Relaxed structures from a DFT study of these cases:
- tricarbonyl(trimethylenemethane)ruthenium adsorbed on a full inhibitor layer of trimethoxy(propyl)silane (bound by Si(nPr)(OMe)3 → SiC5H13O2* + CH2O* + ½ H2; 2.0 per nm²) on bare Mo(110)
- the reaction Ru(tmm)(CO)3 → C7H5O3Ru* + H* (by C-H scission; Ru(tmm)(CO)3 = tricarbonyl(trimethylenemethane)ruthenium) at a full inhibitor layer of trimethoxy(propyl)silane (bound by Si(nPr)(OMe)3 → SiC5H13O2* + CH2O* + ½ H2; 2.0 per nm²) on bare Mo(110)
- the reaction Ru(tmm)(CO)3 → Ru(tmm)(CO)2* + CO* (Ru(tmm)(CO)3 = tricarbonyl(trimethylenemethane)ruthenium) at a full inhibitor layer of trimethoxy(propyl)silane (bound by Si(nPr)(OMe)3 → SiC5H13O2* + CH2O* + ½ H2; 2.0 per nm²) on bare Mo(110)
- the reaction [C5H13O2Si]* + Ru(tmm)(CO)3 → [C5H13O2Si]Ru(tmm)(CO)2* + CO (Ru(tmm)(CO)3 = tricarbonyl(trimethylenemethane)ruthenium) at a full inhibitor layer of trimethoxy(propyl)silane (bound by Si(nPr)(OMe)3 → SiC5H13O2* + CH2O* + ½ H2; 2.0 per nm²) on bare Mo(110)
- tricarbonyl(trimethylenemethane)ruthenium adsorbed on a full inhibitor layer of trimethoxy(propyl)silane (bound by Si(nPr)(OMe)3 → SiC5H13O2* + CH2O* + ½ H2; 2.0 per nm²), less one molecule per cell, on bare Mo(110)
- the reaction Ru(tmm)(CO)3 → Ru(tmm)(CO)2* + CO* (Ru(tmm)(CO)3 = tricarbonyl(trimethylenemethane)ruthenium) at a full inhibitor layer of trimethoxy(propyl)silane (bound by Si(nPr)(OMe)3 → SiC5H13O2* + CH2O* + ½ H2; 2.0 per nm²), less one molecule per cell, on bare Mo(110)

They can include metastable forms and reference structures, such as a clean host or a free molecule. Learned potentials proposed many of the starting structures, and made any amorphous part.

A slab (C25H51Mo88O12RuSi3), relaxed in r2SCAN+rVV10 with the first 44 atoms held:
180
Lattice="12.9631 0 0 -6.1003 11.8623 0 0 0 30" pbc="T T F"
Mo 6.482 0 6
Mo 9.15 0.539 6
Mo 11.819 1.078 6
Mo 1.525 1.618 6
Mo 4.194 2.157 6
Mo 6.863 2.696 6
Mo 9.532 3.235 6
Mo -0.762 3.774 6
Mo 1.906 4.314 6
Mo 4.575 4.853 6
Mo 7.244 5.392 6
Mo -3.05 5.931 6
Mo -0.381 6.47 6
Mo 2.288 7.01 6
Mo 4.957 7.549 6
Mo 7.625 8.088 6
Mo -2.669 8.627 6
Mo 0 9.166 6
Mo 2.669 9.706 6
Mo 5.338 10.245 6
Mo -4.957 10.784 6
Mo -2.288 11.323 6
Mo 0 0 8.223
Mo 2.669 0.539 8.223
Mo 5.338 1.078 8.223
Mo 8.007 1.618 8.223
Mo 10.676 2.157 8.223
Mo 0.381 2.696 8.223
Mo 3.05 3.235 8.223
Mo 5.719 3.774 8.223
Mo 8.388 4.314 8.223
Mo -1.906 4.853 8.223
Mo 0.763 5.392 8.223
Mo 3.431 5.931 8.223
Mo 6.1 6.47 8.223
Mo 8.769 7.01 8.223
Mo -1.525 7.549 8.223
Mo 1.144 8.088 8.223
Mo 3.813 8.627 8.223
Mo 6.482 9.166 8.223
Mo -3.813 9.706 8.223
Mo -1.144 10.245 8.223
Mo 1.525 10.784 8.223
Mo 4.194 11.323 8.223
Mo 4.195 2.178 10.418
Mo 7.221 5.409 10.436
Mo -0.379 6.482 10.399
Mo 2.666 9.704 10.425
Mo -4.992 10.785 10.441
Mo -2.303 11.312 10.434
Mo 0.401 11.858 10.442
Mo 9.148 0.537 10.503
Mo 11.815 1.068 10.467
Mo 1.52 1.616 10.451
Mo 6.879 2.702 10.478
Mo 9.538 3.212 10.475
Mo -0.762 3.757 10.464
Mo 1.916 4.32 10.457
Mo 4.577 4.856 10.477
Mo 9.905 5.934 10.473
Mo 2.302 7.007 10.459
Mo 4.971 7.554 10.46
Mo 7.639 8.102 10.477
Mo -2.663 8.624 10.456
Mo 0.014 9.183 10.467
Mo 5.324 10.243 10.466
Mo 5.256 1.098 12.471
Mo 0.013 0.01 12.558
Mo 2.661 0.559 12.595
Mo 0.446 2.709 12.632
Mo 3.044 3.22 12.604
Mo 8.409 4.316 12.613
Mo -1.846 4.873 12.618
Mo 0.725 5.421 12.551
Mo 6.125 6.444 12.556
Mo -1.499 7.572 12.611
Mo 1.116 8.095 12.606
Mo 3.849 8.624 12.595
Mo -3.819 9.775 12.576
Mo 4.21 11.304 12.632
Mo 10.664 2.146 12.684
Mo 5.787 3.819 12.716
Mo 3.473 5.93 12.681
Mo 8.808 6.967 12.682
Mo 6.513 9.154 12.726
Mo -1.192 10.196 12.692
Mo 1.497 10.775 12.683
Mo 7.982 1.602 12.752
C 1.543 4.162 14.303
O 2.94 4.452 14.278
O -2.754 7.64 14.291
C -2.552 9.058 14.329
O 0.226 10.579 14.368
C 1.138 9.533 14.486
H 1.018 5.146 14.551
H 0.633 8.534 14.645
H -3.556 9.549 14.575
Si 5.816 1.743 14.784
Si 9.59 3.978 14.813
O -1.933 4.921 14.843
O 10.324 2.403 14.887
O 5.684 3.435 14.917
O 6.355 8.932 14.928
O 7.501 1.506 15.011
Si 4.632 8.952 14.983
H 1.299 3.506 15.15
H -1.925 9.347 15.178
H 3.017 1.217 15.263
H 1.871 9.709 15.276
H -0.569 6.265 15.545
H 8.999 0.258 15.64
H 4.536 6.636 15.642
H 11.417 0.896 15.731
H 2.162 7.368 15.692
H -0.75 2.483 15.75
O 4.274 10.367 15.823
C 11.258 1.965 15.877
C -1.162 5.427 15.918
H 8.112 8.5 15.893
C 8.098 0.717 16.039
H 6.028 5.112 16.036
H 7.731 6.046 15.952
C 7.251 9.161 16.007
H 7.583 10.204 15.999
C 5.425 4.209 16.081
H 4.371 4.475 16.105
C 4.24 7.535 16.191
H -1.078 11.812 16.225
C 4.908 1.038 16.285
C 3.42 1.399 16.273
H -0.492 4.659 16.317
H 3.292 2.474 16.442
H 1.311 11.791 16.362
C 8.877 4.31 16.532
H 9.304 6.435 16.543
C 2.774 7.409 16.601
H 8.016 3.652 16.685
H -1.814 5.774 16.72
C 8.454 5.769 16.728
H -1.014 8.076 16.756
H 8.347 1.359 16.891
H 10.86 2.154 16.878
H 2.619 5.265 16.869
H 5.688 3.639 16.976
H 6.754 8.94 16.955
H 4.88 7.569 17.086
H 2.461 8.309 17.144
H 0.311 9.288 17.145
H -3.434 11.403 17.082
H 1.529 0.888 17.208
H 5.371 1.349 17.232
C 4.436 10.557 17.217
C 2.586 0.614 17.274
H 9.616 4.037 17.298
C 2.463 6.179 17.447
C -0.632 8.836 17.426
H 5.417 10.988 17.442
H 3.671 11.253 17.573
H 1.422 6.184 17.782
H 4.33 9.623 17.776
H -3.136 8.125 17.985
C 7.881 6.031 18.116
H 7.554 7.067 18.234
C -1.562 9.601 18.196
H 2.919 0.79 18.301
H 7.02 5.387 18.312
H 3.1 6.131 18.335
C -2.717 8.883 18.636
H 8.626 5.825 18.89
H -0.034 10.953 18.927
C -0.972 10.467 19.168
O -1.119 5.253 19.285
H -3.409 9.367 19.314
C -0.975 6.384 19.407
Ru -0.776 8.277 19.595
C 1.107 8.299 19.937
H -1.618 10.994 19.859
O 2.237 8.359 20.104
C -1.357 8.357 21.417
O -1.723 8.434 22.498

A slab (C25H51Mo88O12RuSi3), relaxed in r2SCAN+rVV10 with the first 44 atoms held:
180
Lattice="12.9631 0 0 -6.1003 11.8623 0 0 0 30" pbc="T T F"
Mo 6.482 0 6
Mo 9.15 0.539 6
Mo 11.819 1.078 6
Mo 1.525 1.618 6
Mo 4.194 2.157 6
Mo 6.863 2.696 6
Mo 9.532 3.235 6
Mo -0.762 3.774 6
Mo 1.906 4.314 6
Mo 4.575 4.853 6
Mo 7.244 5.392 6
Mo -3.05 5.931 6
Mo -0.381 6.47 6
Mo 2.288 7.01 6
Mo 4.957 7.549 6
Mo 7.625 8.088 6
Mo -2.669 8.627 6
Mo 0 9.166 6
Mo 2.669 9.706 6
Mo 5.338 10.245 6
Mo -4.957 10.784 6
Mo -2.288 11.323 6
Mo 0 0 8.223
Mo 2.669 0.539 8.223
Mo 5.338 1.078 8.223
Mo 8.007 1.618 8.223
Mo 10.676 2.157 8.223
Mo 0.381 2.696 8.223
Mo 3.05 3.235 8.223
Mo 5.719 3.774 8.223
Mo 8.388 4.314 8.223
Mo -1.906 4.853 8.223
Mo 0.763 5.392 8.223
Mo 3.431 5.931 8.223
Mo 6.1 6.47 8.223
Mo 8.769 7.01 8.223
Mo -1.525 7.549 8.223
Mo 1.144 8.088 8.223
Mo 3.813 8.627 8.223
Mo 6.482 9.166 8.223
Mo -3.813 9.706 8.223
Mo -1.144 10.245 8.223
Mo 1.525 10.784 8.223
Mo 4.194 11.323 8.223
Mo 1.521 1.617 10.45
Mo 4.195 2.178 10.417
Mo 7.221 5.41 10.435
Mo -0.379 6.482 10.398
Mo 2.666 9.704 10.425
Mo -4.992 10.784 10.44
Mo -2.303 11.313 10.433
Mo 0.401 11.857 10.441
Mo 9.148 0.537 10.502
Mo 11.816 1.068 10.466
Mo 6.878 2.702 10.478
Mo 9.538 3.213 10.474
Mo -0.762 3.757 10.464
Mo 1.917 4.32 10.456
Mo 4.577 4.856 10.476
Mo 9.906 5.934 10.473
Mo 2.302 7.008 10.458
Mo 4.971 7.554 10.459
Mo 7.64 8.102 10.476
Mo -2.663 8.624 10.456
Mo 0.014 9.183 10.466
Mo 5.324 10.243 10.465
Mo 5.255 1.098 12.471
Mo 0.725 5.422 12.55
Mo 0.014 0.013 12.556
Mo 2.662 0.561 12.594
Mo 0.445 2.709 12.631
Mo 3.043 3.22 12.603
Mo 8.41 4.318 12.613
Mo -1.846 4.873 12.62
Mo 6.127 6.446 12.554
Mo -1.5 7.572 12.611
Mo 1.117 8.095 12.604
Mo 3.851 8.626 12.598
Mo -3.819 9.775 12.574
Mo 4.208 11.306 12.628
Mo 10.664 2.147 12.682
Mo 5.787 3.818 12.715
Mo 3.475 5.931 12.679
Mo 8.807 6.966 12.683
Mo 6.511 9.152 12.726
Mo -1.191 10.196 12.692
Mo 1.497 10.774 12.682
Mo 7.981 1.602 12.751
C 1.547 4.166 14.301
O 2.943 4.455 14.276
O -2.758 7.642 14.291
C -2.551 9.059 14.327
O 0.227 10.576 14.368
H 1.021 5.15 14.549
C 1.141 9.531 14.485
H 0.637 8.532 14.645
H -3.553 9.554 14.573
Si 5.808 1.736 14.786
Si 9.588 3.971 14.814
O -1.942 4.922 14.847
O 10.324 2.397 14.884
O 5.681 3.429 14.914
O 6.363 8.996 14.927
O 7.494 1.5 15.009
Si 4.641 8.969 14.983
H 1.302 3.51 15.148
H -1.925 9.346 15.177
H 2.995 1.072 15.305
H 1.872 9.709 15.276
H 8.986 0.246 15.641
H -0.582 6.26 15.568
H 4.572 6.65 15.65
H 11.402 0.883 15.735
H -0.737 2.455 15.721
H 2.192 7.367 15.684
O 4.25 10.375 15.823
C 11.263 1.957 15.868
C -1.154 5.399 15.924
H 8.104 8.428 15.855
C 8.092 0.716 16.041
H 6.042 5.109 16.023
H 7.753 6.048 15.965
C 7.278 9.128 16.005
H 7.665 10.152 16.037
C 5.428 4.214 16.072
H 4.377 4.493 16.091
C 4.268 7.55 16.193
C 4.907 1.048 16.297
C 3.416 1.395 16.27
H 3.281 2.483 16.29
H -0.464 4.629 16.28
H -1.068 11.822 16.274
H 1.302 11.799 16.376
C 8.871 4.291 16.533
H 9.327 6.41 16.571
C 2.799 7.419 16.596
H 8.001 3.643 16.674
C 8.467 5.753 16.744
H -1.794 5.705 16.752
H -1.019 8.06 16.763
H 8.351 1.365 16.885
H 10.883 2.167 16.872
H 2.645 5.276 16.885
H 6.778 8.895 16.948
H 5.68 3.647 16.972
H 4.902 7.593 17.092
H 2.48 8.323 17.129
H 0.309 9.279 17.118
H 5.364 1.396 17.235
C 4.458 10.574 17.21
H 1.55 1.026 17.317
H 9.602 3.999 17.301
H -3.419 11.529 17.349
C 2.608 0.756 17.392
C -0.631 8.832 17.417
H 5.467 10.953 17.408
C 2.487 6.196 17.452
H 3.742 11.317 17.572
H 1.444 6.204 17.782
H 4.313 9.654 17.784
H -3.129 8.131 18.012
C 7.888 6.009 18.129
C -1.554 9.611 18.181
H 7.008 5.386 18.308
H 3.119 6.159 18.344
H 7.587 7.052 18.261
H 2.968 1.073 18.374
C -2.704 8.9 18.646
H 8.619 5.773 18.908
H -0.02 10.977 18.872
C -0.955 10.495 19.131
O -1.09 5.284 19.328
H -3.39 9.397 19.322
C -0.946 6.416 19.433
Ru -0.754 8.312 19.595
H -1.594 11.034 19.819
C 1.131 8.342 19.919
O 2.262 8.406 20.078
C -1.32 8.426 21.42
O -1.68 8.526 22.501

A slab (C25H51Mo88O12RuSi3), relaxed in r2SCAN+rVV10 with the first 44 atoms held:
180
Lattice="12.9631 0 0 -6.1003 11.8623 0 0 0 30" pbc="T T F"
Mo 6.482 0 6
Mo 9.15 0.539 6
Mo 11.819 1.078 6
Mo 1.525 1.618 6
Mo 4.194 2.157 6
Mo 6.863 2.696 6
Mo 9.532 3.235 6
Mo -0.762 3.774 6
Mo 1.906 4.314 6
Mo 4.575 4.853 6
Mo 7.244 5.392 6
Mo -3.05 5.931 6
Mo -0.381 6.47 6
Mo 2.288 7.01 6
Mo 4.957 7.549 6
Mo 7.625 8.088 6
Mo -2.669 8.627 6
Mo 0 9.166 6
Mo 2.669 9.706 6
Mo 5.338 10.245 6
Mo -4.957 10.784 6
Mo -2.288 11.323 6
Mo 0 0 8.223
Mo 2.669 0.539 8.223
Mo 5.338 1.078 8.223
Mo 8.007 1.618 8.223
Mo 10.676 2.157 8.223
Mo 0.381 2.696 8.223
Mo 3.05 3.235 8.223
Mo 5.719 3.774 8.223
Mo 8.388 4.314 8.223
Mo -1.906 4.853 8.223
Mo 0.763 5.392 8.223
Mo 3.431 5.931 8.223
Mo 6.1 6.47 8.223
Mo 8.769 7.01 8.223
Mo -1.525 7.549 8.223
Mo 1.144 8.088 8.223
Mo 3.813 8.627 8.223
Mo 6.482 9.166 8.223
Mo -3.813 9.706 8.223
Mo -1.144 10.245 8.223
Mo 1.525 10.784 8.223
Mo 4.194 11.323 8.223
Mo 4.184 2.162 10.417
Mo -0.389 6.472 10.387
Mo 7.606 8.089 10.446
Mo -2.673 8.617 10.436
Mo 0.019 9.18 10.449
Mo 2.697 9.7 10.447
Mo -4.945 10.787 10.39
Mo -2.28 11.296 10.383
Mo 0.403 11.856 10.439
Mo 9.142 0.54 10.502
Mo 11.809 1.087 10.479
Mo 1.5 1.611 10.463
Mo 6.867 2.704 10.476
Mo 9.512 3.246 10.477
Mo -0.752 3.76 10.458
Mo 1.92 4.314 10.468
Mo 4.587 4.851 10.492
Mo 7.237 5.396 10.491
Mo 9.902 5.914 10.494
Mo 2.302 7.014 10.456
Mo 4.948 7.539 10.481
Mo 5.35 10.266 10.469
Mo 5.258 1.09 12.488
Mo 0.707 5.415 12.534
Mo -3.83 9.726 12.518
Mo 2.659 0.564 12.621
Mo 10.754 2.2 12.631
Mo 3.002 3.254 12.636
Mo -1.483 7.578 12.56
Mo 1.097 8.097 12.569
Mo 3.831 8.711 12.642
Mo 6.511 9.193 12.55
Mo -1.218 10.21 12.647
Mo 7.958 1.591 12.682
Mo 0.4 2.742 12.734
Mo 5.757 3.787 12.691
Mo 8.388 4.266 12.7
Mo -1.889 4.824 12.68
Mo 3.48 5.953 12.733
Mo 6.085 6.488 12.733
Mo 8.793 6.967 12.699
Mo 1.483 10.763 12.673
Mo 4.138 11.349 12.663
Mo -6.056 11.82 12.711
C 11.908 0.971 14.102
O 10.571 0.889 14.322
C 2.494 1.501 14.348
C 1.58 4.304 14.297
O 2.984 4.464 14.307
O -2.646 7.731 14.274
C -2.537 9.16 14.313
O 0.184 10.547 14.32
C 1.041 9.456 14.444
H 1.141 5.348 14.474
H 0.477 8.481 14.57
H -3.565 9.57 14.565
Si 5.834 1.672 14.827
O 7.531 1.345 14.916
O 5.764 3.369 14.934
O -2.088 5.286 14.91
Si 9.218 5.782 14.933
Si 4.229 7.058 14.868
O 3.96 8.74 14.915
H 6.377 9.052 14.94
O 8.527 4.22 15.002
O 5.962 7.001 14.97
H 1.248 3.7 15.141
H -1.927 9.467 15.166
H 7.74 7.973 15.273
H 1.74 9.568 15.269
H 9.567 2.487 15.439
H 2.84 11.836 15.435
O 2.397 1.849 15.508
C 6.683 8.123 15.458
H 4.865 10.449 15.632
Ru 0.347 0.978 15.745
H -0.203 5.315 15.704
H -1.041 6.882 15.732
C 8.063 0.431 15.875
C -1.155 5.803 15.858
C 9.083 3.311 15.954
H 6.017 5.12 15.966
H 1.514 6.995 15.989
C 4.195 9.658 15.977
C -5.17 11.113 15.97
H -2.304 11.456 15.984
H 1.227 11.531 16.125
H -1.364 3.23 16.162
C 5.765 4.085 16.166
H 3.251 10.095 16.298
C 5.17 1.141 16.523
H 3.439 5.416 16.498
C 3.539 6.501 16.539
H 6.507 8.256 16.527
O -4.84 10.135 16.508
H -0.745 10.845 16.479
H 10.658 0.909 16.581
H 8.285 2.937 16.591
H 9.814 3.813 16.584
H 4.779 4.014 16.625
C -0.476 2.886 16.663
C 8.89 6.316 16.734
H -3.523 8.416 16.732
C -1.499 11.602 16.711
H 8.352 0.961 16.786
H 4.377 1.857 16.756
H 7.798 6.361 16.806
H 4.64 9.15 16.835
H 0.282 3.625 16.889
H 6.502 3.664 16.852
H -1.497 5.58 16.87
C 2.167 7.096 16.864
C 11.605 0.663 17.038
H 2.248 8.171 17.048
H 5.965 1.325 17.261
H 9.154 5.444 17.343
H 4.255 6.719 17.344
C -3.469 7.555 17.394
C -0.5 1.729 17.478
H -2.406 7.393 17.587
H 5.534 11.598 17.601
C 0.769 1.263 17.92
H 1.382 5.358 17.897
H 1.576 1.973 18.061
C 1.509 6.431 18.067
C -2.028 11.372 18.12
H -2.47 10.378 18.218
H 0.525 6.858 18.276
H 3.303 0.242 18.37
H 0.833 0.334 18.474
H 7.742 8.116 18.542
C 8.797 7.882 18.71
H -1.227 11.464 18.86
H 2.123 6.548 18.963
H -3.715 8.744 19.206
H 8.843 7.034 19.398

A slab (C18H45Mo88O9Si3), relaxed in r2SCAN+rVV10 with the first 44 atoms held:
163
Lattice="12.9631 0 0 -6.1003 11.8623 0 0 0 27.5" pbc="T T F"
Mo 6.482 0 6
Mo 9.15 0.539 6
Mo 11.819 1.078 6
Mo 1.525 1.618 6
Mo 4.194 2.157 6
Mo 6.863 2.696 6
Mo 9.532 3.235 6
Mo -0.762 3.774 6
Mo 1.906 4.314 6
Mo 4.575 4.853 6
Mo 7.244 5.392 6
Mo -3.05 5.931 6
Mo -0.381 6.47 6
Mo 2.288 7.01 6
Mo 4.957 7.549 6
Mo 7.625 8.088 6
Mo -2.669 8.627 6
Mo 0 9.166 6
Mo 2.669 9.706 6
Mo 5.338 10.245 6
Mo -4.957 10.784 6
Mo -2.288 11.323 6
Mo 0 0 8.223
Mo 2.669 0.539 8.223
Mo 5.338 1.078 8.223
Mo 8.007 1.618 8.223
Mo 10.676 2.157 8.223
Mo 0.381 2.696 8.223
Mo 3.05 3.235 8.223
Mo 5.719 3.774 8.223
Mo 8.388 4.314 8.223
Mo -1.906 4.853 8.223
Mo 0.763 5.392 8.223
Mo 3.431 5.931 8.223
Mo 6.1 6.47 8.223
Mo 8.769 7.01 8.223
Mo -1.525 7.549 8.223
Mo 1.144 8.088 8.223
Mo 3.813 8.627 8.223
Mo 6.482 9.166 8.223
Mo -3.813 9.706 8.223
Mo -1.144 10.245 8.223
Mo 1.525 10.784 8.223
Mo 4.194 11.323 8.223
Mo 4.194 2.176 10.424
Mo 7.22 5.408 10.431
Mo -0.378 6.484 10.398
Mo 2.667 9.705 10.425
Mo -4.99 10.785 10.442
Mo -2.299 11.312 10.436
Mo 0.399 11.861 10.446
Mo 9.148 0.537 10.503
Mo 11.816 1.067 10.47
Mo 1.521 1.617 10.454
Mo 6.876 2.699 10.477
Mo 9.538 3.211 10.472
Mo -0.762 3.757 10.465
Mo 1.916 4.319 10.457
Mo 4.574 4.855 10.476
Mo 9.906 5.935 10.469
Mo 2.301 7.007 10.458
Mo 4.972 7.554 10.458
Mo 7.64 8.103 10.477
Mo -2.664 8.626 10.454
Mo 0.016 9.185 10.467
Mo 5.326 10.244 10.466
Mo 5.243 1.111 12.494
Mo 0.725 5.422 12.549
Mo 0.013 0.009 12.562
Mo 2.657 0.556 12.597
Mo 0.449 2.71 12.637
Mo 3.042 3.218 12.617
Mo 8.418 4.319 12.603
Mo -1.844 4.873 12.617
Mo 6.123 6.449 12.552
Mo -1.498 7.572 12.602
Mo 1.118 8.1 12.609
Mo 3.844 8.627 12.591
Mo -3.816 9.776 12.584
Mo 4.208 11.303 12.637
Mo 7.985 1.606 12.749
Mo 10.662 2.146 12.684
Mo 5.789 3.82 12.706
Mo 3.473 5.933 12.677
Mo 8.802 6.963 12.673
Mo 6.513 9.155 12.724
Mo -1.194 10.195 12.689
Mo 1.501 10.774 12.683
C 1.545 4.178 14.307
O 2.942 4.466 14.279
O -2.772 7.612 14.266
C -2.538 9.02 14.337
O 0.216 10.609 14.35
H 1.02 5.168 14.543
C 1.113 9.55 14.496
H -3.53 9.53 14.59
H 0.595 8.565 14.669
Si 5.802 1.801 14.803
Si 9.591 3.994 14.808
O 10.32 2.416 14.89
O 5.784 3.509 14.898
O -1.931 4.931 14.854
O 6.334 8.878 14.932
O 7.49 1.514 14.989
Si 4.612 8.993 14.977
H 1.299 3.532 15.159
H -1.906 9.267 15.196
H 1.837 9.735 15.292
H -2.295 11.562 15.482
H 8.973 0.256 15.618
H -0.743 6.416 15.61
H 2.133 7.285 15.632
H 11.468 0.951 15.737
H -0.744 2.56 15.722
H 4.535 6.727 15.766
O 4.373 10.457 15.782
C 11.281 2.018 15.869
H 5.928 5.284 15.885
C -1.176 5.466 15.931
H 7.747 6.09 15.916
H 8.104 8.624 15.931
H 7.474 10.298 15.925
C 8.079 0.726 16.021
C 5.437 4.321 16.012
H 4.358 4.46 16.041
C 7.205 9.239 15.997
H -0.374 4.78 16.214
C 4.159 7.64 16.237
C 4.898 1.301 16.391
H 4.078 2.033 16.442
C -1.807 11.763 16.444
H 1.283 11.813 16.351
C 8.846 4.331 16.512
H 9.317 6.448 16.538
H -1.013 11.017 16.533
H 7.97 3.687 16.637
C 2.682 7.434 16.57
C 8.452 5.799 16.704
H -1.817 5.636 16.797
H 8.342 1.367 16.868
H 10.893 2.215 16.874
H 5.783 3.856 16.937
H 2.689 5.308 16.991
H 2.265 8.336 17.031
H 6.716 9.049 16.956
H 4.738 7.766 17.165
C 4.199 10.601 17.18
H 5.524 1.487 17.275
H 9.558 4.034 17.296
H 2.451 0.428 17.453
C 2.42 6.244 17.486
H 3.175 10.353 17.48
H 4.392 11.641 17.451
H -3.232 10.578 17.581
C -2.818 11.59 17.571
H 1.363 6.18 17.762
H 4.882 9.968 17.754
C 7.861 6.079 18.081
H 7.597 7.132 18.199
H 6.96 5.486 18.254
H 3.002 6.315 18.408
H -2.364 11.775 18.548
H 8.576 5.824 18.869

A slab (C25H51Mo88O12RuSi3), relaxed in r2SCAN+rVV10 with the first 44 atoms held:
180
Lattice="12.9631 0 0 -6.1003 11.8623 0 0 0 30" pbc="T T F"
Mo 6.482 0 6
Mo 9.15 0.539 6
Mo 11.819 1.078 6
Mo 1.525 1.618 6
Mo 4.194 2.157 6
Mo 6.863 2.696 6
Mo 9.532 3.235 6
Mo -0.762 3.774 6
Mo 1.906 4.314 6
Mo 4.575 4.853 6
Mo 7.244 5.392 6
Mo -3.05 5.931 6
Mo -0.381 6.47 6
Mo 2.288 7.01 6
Mo 4.957 7.549 6
Mo 7.625 8.088 6
Mo -2.669 8.627 6
Mo 0 9.166 6
Mo 2.669 9.706 6
Mo 5.338 10.245 6
Mo -4.957 10.784 6
Mo -2.288 11.323 6
Mo 0 0 8.223
Mo 2.669 0.539 8.223
Mo 5.338 1.078 8.223
Mo 8.007 1.618 8.223
Mo 10.676 2.157 8.223
Mo 0.381 2.696 8.223
Mo 3.05 3.235 8.223
Mo 5.719 3.774 8.223
Mo 8.388 4.314 8.223
Mo -1.906 4.853 8.223
Mo 0.763 5.392 8.223
Mo 3.431 5.931 8.223
Mo 6.1 6.47 8.223
Mo 8.769 7.01 8.223
Mo -1.525 7.549 8.223
Mo 1.144 8.088 8.223
Mo 3.813 8.627 8.223
Mo 6.482 9.166 8.223
Mo -3.813 9.706 8.223
Mo -1.144 10.245 8.223
Mo 1.525 10.784 8.223
Mo 4.194 11.323 8.223
Mo -0.76 3.784 10.441
Mo 7.224 5.406 10.435
Mo -0.383 6.488 10.39
Mo 2.299 7.002 10.437
Mo 4.976 7.546 10.441
Mo 2.657 9.711 10.401
Mo 5.316 10.238 10.438
Mo -4.98 10.792 10.444
Mo -2.281 11.316 10.436
Mo 6.481 0.014 10.472
Mo 9.141 0.528 10.482
Mo 11.825 1.089 10.477
Mo 1.543 1.628 10.471
Mo 4.196 2.163 10.466
Mo 6.874 2.706 10.477
Mo 9.55 3.216 10.479
Mo 1.919 4.323 10.465
Mo 4.575 4.85 10.489
Mo 9.906 5.942 10.475
Mo 7.631 8.1 10.476
Mo -2.672 8.636 10.459
Mo 0.017 9.185 10.459
Mo 0.752 5.463 12.533
Mo 3.819 8.623 12.535
Mo 5.331 1.092 12.569
Mo 8.432 4.339 12.615
Mo -1.832 4.898 12.629
Mo 6.118 6.449 12.572
Mo -1.492 7.582 12.602
Mo 1.11 8.113 12.596
Mo -3.827 9.761 12.574
Mo 4.195 11.269 12.635
Mo 6.765 11.768 12.563
Mo 2.62 0.583 12.676
Mo 8.027 1.589 12.715
Mo 10.633 2.127 12.664
Mo 0.511 2.711 12.683
Mo 3.122 3.282 12.711
Mo 5.835 3.809 12.741
Mo 3.489 5.97 12.672
Mo 8.823 6.963 12.672
Mo 6.519 9.147 12.717
Mo -1.196 10.209 12.681
Mo 1.504 10.754 12.682
H -1.034 3.3 13.476
C 0.89 1.114 14.118
C 1.589 4.354 14.325
O 2.964 4.701 14.312
O -2.775 7.666 14.256
C -2.551 9.078 14.339
O 0.234 10.605 14.35
H 0.052 0.43 14.5
H 0.998 5.312 14.535
C 1.105 9.524 14.489
C 3.213 1.658 14.601
H -3.542 9.579 14.609
H 0.561 8.553 14.652
H 3.239 2.73 14.832
O 6.208 8.453 14.834
O 7.911 1.568 14.925
Si 6.214 1.731 14.905
O 10.356 2.466 14.894
Si 9.586 4.014 14.859
O -2.009 5.043 14.869
C 1.995 0.962 15.014
O 5.904 3.411 14.954
Si 4.497 8.735 14.955
H 4.059 1.219 15.114
H 1.36 3.71 15.186
H -1.909 9.319 15.192
H 9.47 0.304 15.345
H 1.834 9.679 15.287
H 1.889 7.18 15.642
H -0.704 2.552 15.727
H -0.744 6.436 15.674
H 4.244 6.468 15.748
H 8.073 8.363 15.699
C 8.567 0.663 15.823
H 11.425 0.99 15.835
O 4.418 10.197 15.769
C 11.291 2.07 15.895
H 5.842 5.233 15.873
C -1.18 5.471 15.945
C 7.054 8.624 15.979
H 1.823 11.676 16.033
C 1.987 0.082 16.139
H 4.408 4.215 16.143
C 5.494 4.221 16.064
H -0.385 4.748 16.137
H -4.826 11.13 16.082
H 7.689 5.97 16.155
C 3.947 7.417 16.203
H 7.003 9.656 16.327
H -1.287 11.123 16.321
H -3.144 11.64 16.519
C 8.895 4.248 16.597
C 2.465 7.308 16.566
C 5.75 1.173 16.666
H 9.284 6.374 16.69
H 8.804 1.186 16.751
H 8.059 3.559 16.752
H 6.717 7.959 16.774
H 4.859 1.744 16.937
H 10.921 2.332 16.887
H -1.769 5.583 16.855
C 8.456 5.684 16.881
H 5.928 3.846 16.989
H 2.424 5.19 17.022
H 2.109 8.237 17.026
H 0.318 10.984 16.954
C -0.599 11.573 17.042
H 4.537 7.512 17.126
C 4.273 10.354 17.176
H 6.543 1.58 17.311
H 9.663 3.955 17.325
H 4.502 11.39 17.431
Ru 1.16 1.686 17.479
C 2.174 6.14 17.5
H 3.25 10.13 17.495
H 4.961 9.719 17.738
H 1.12 6.102 17.786
C 2.732 2.589 17.955
C 7.952 5.871 18.306
C 0.253 0.299 18.383
C 0.18 3.01 18.36
H 2.763 6.207 18.418
O 3.617 3.067 18.539
H 7.079 5.246 18.506
H 7.677 6.908 18.513
C -1.148 11.434 18.458
H 4.002 0.099 18.571
H -1.31 10.386 18.717
O -0.481 3.818 18.858
H 8.725 5.59 19.026
O 6.783 11.326 19.113
H -0.452 11.856 19.188
